Relaxed point defects in AlZnAsS (Cc)

Each is one defect in a periodic cell, named by the atoms that it adds and removes. Nearby atoms may have rearranged, and its site needn't be the most stable one. Unless it was free, the lattice is the bulk crystal's, which may come from another functional.

Al in place of one Zn atom (Al13As12S12Zn11, charge +1), loosely relaxed in r2SCAN:
48
Lattice="3.8793 -7.8212 5.5295 -3.8793 -7.8212 -5.5295 7.8543 3.9106 -5.5679" pbc="T T T"
Al 2.077 -4.931 -8.333
As 4.004 -0.964 -6.958
As 3.998 -8.787 -6.931
As 0.092 -4.881 -6.929
S 3.944 -4.935 -6.936
Al 3.995 -6.822 -5.571
Zn 3.994 -2.914 -5.562
Al 0.042 -6.85 -5.549
As 5.944 -10.783 -4.169
As 2.006 -6.871 -4.168
S -1.894 -6.791 -4.196
S 5.86 -6.788 -4.169
S 1.973 -2.877 -4.167
As 5.934 -2.948 -4.166
S 5.886 1.02 -4.182
S 1.975 -10.72 -4.144
Zn 1.98 -12.746 -2.782
Zn -1.895 -8.837 -2.753
Al 2.004 -8.848 -2.755
Zn 5.926 -8.803 -2.805
Al -1.879 -4.883 -2.755
Zn 1.978 -4.875 -2.78
Al 5.927 -4.905 -2.782
Al 1.99 -0.987 -2.794
Zn 5.948 -0.976 -2.807
S -0.007 -12.758 -1.383
S 3.911 -8.856 -1.409
As 0.048 -8.779 -1.373
S -0.002 -4.934 -1.38
As 3.949 -4.866 -1.414
S 7.823 -4.939 -1.413
As 0.047 -0.965 -1.396
S 3.899 -0.979 -1.344
Al 0.023 -14.649 -0.028
Zn 0.018 -10.752 0.006
Al 3.953 -10.719 0.003
Al 0.04 -6.817 0.011
Zn 3.94 -6.831 -0.02
Al 7.874 -6.827 -0.041
Zn 0.047 -2.922 -0.007
Al 3.959 -2.941 0.017
Zn 7.866 -2.939 -0.031
As 5.911 -6.867 1.349
As 1.989 -10.769 1.372
S 1.936 -6.789 1.377
As 1.994 -2.959 1.383
Zn 1.967 -8.797 2.75
Al 1.979 -4.917 2.768

S in place of one As atom (Al24As23S25Zn24, charge +1), relaxed in r2SCAN:
96
Lattice="-11.7655 0 5.5808 -0.0637 -7.8212 11.0846 -0.0637 7.8212 11.0846" pbc="T T T"
Al -1.94 -0.996 2.791
As -3.917 -0.967 4.196
S -0.042 -1.039 4.157
Zn -7.85 0.981 5.548
Al -3.905 0.985 5.566
As -1.938 -2.958 6.936
S -5.916 -2.844 6.941
S -2.05 1.024 6.943
S -5.818 0.924 6.957
S -9.802 1.024 6.971
Al -1.953 -4.915 8.326
Zn -9.803 -1 8.342
Al -5.874 -0.996 8.33
Zn -1.954 -0.998 8.309
Al -1.953 2.922 8.323
Zn -5.874 2.976 8.36
As -3.915 -4.867 9.713
S -0.064 -4.941 9.705
S -3.994 -1.011 9.678
As -7.823 -0.926 9.705
S -7.879 2.866 9.688
As -3.917 2.925 9.712
S -0.073 2.882 9.698
As -11.745 2.957 9.752
Al -11.74 -2.923 11.133
Zn -7.836 -2.926 11.083
Al -3.937 -2.913 11.097
Zn -11.773 0.975 11.107
Al -7.85 1.01 11.127
Zn -3.947 0.968 11.11
Zn -7.847 4.9 11.096
Al -3.944 4.91 11.103
As -1.975 -6.862 12.485
S -5.941 -6.794 12.489
S -9.838 -2.893 12.507
As -5.893 -2.945 12.489
S -2.047 -2.882 12.476
As -9.819 0.962 12.505
S -5.96 1.025 12.493
As -1.985 0.956 12.479
S -9.85 4.944 12.511
As -5.9 4.862 12.491
S -2.059 4.934 12.487
Zn -9.807 -4.912 13.906
Al -5.894 -4.913 13.865
Zn -1.996 -4.896 13.859
Al -9.815 -1.004 13.89
Zn -5.909 -0.983 13.874
Al -1.992 -1.001 13.87
Zn -9.822 2.932 13.885
Al -5.905 2.907 13.886
Zn -1.999 2.917 13.863
Zn -5.911 6.835 13.851
S -0.099 -1.024 15.245
S -4.034 -4.956 15.298
As -7.827 -4.871 15.298
As -11.774 -0.958 15.281
S -7.922 -1.03 15.265
As -3.952 -0.956 15.259
As -7.863 2.95 15.275
S -4.014 2.874 15.256
S -7.899 6.802 15.295
As -11.77 6.858 15.292
Zn -3.96 -2.908 16.643
Zn -3.955 4.863 16.637
Al -11.78 -6.823 16.668
Zn -11.802 -2.928 16.656
Al -7.887 -2.894 16.664
Al -11.789 0.999 16.671
Zn -7.892 0.98 16.651
Al -3.955 0.997 16.654
Zn -11.805 4.891 16.667
Al -7.892 4.899 16.666
As -9.845 -2.942 18.048
S -5.984 -2.901 18.035
As -2.004 -2.945 18.025
S -9.9 1.025 18.046
As -5.926 0.961 18.028
S -2.066 1.023 18.03
As -9.847 4.86 18.056
Al -9.864 -4.897 19.43
Zn -9.858 -0.977 19.43
Al -5.932 -0.989 19.431
Zn -2.026 -0.981 19.406
Al -9.848 2.899 19.442
Zn -5.937 2.928 19.414
As -7.895 -0.958 20.809
S -4.039 -1.036 20.799
As -11.806 2.944 20.829
S -7.948 2.881 20.805
Al -11.807 -2.898 22.219
Zn -11.826 0.982 22.213
Al -7.901 1 22.2
Zn -3.994 0.982 22.169
As -9.859 0.962 23.594
Al -9.877 -0.988 24.985
